Relaxed crystal structures

Fe2SiO4 (Fd-3m), relaxed in PBE+U:
{"group": "Fd-3m", "origin": 2, "cell": {"a": 8.343}, "sites": [["Fe", "16c", 0, 0, 0], ["Si", "8b", 0.375, 0.375, 0.375], ["O", "32e", 0.2595, 0.2595, 0.2595]]}
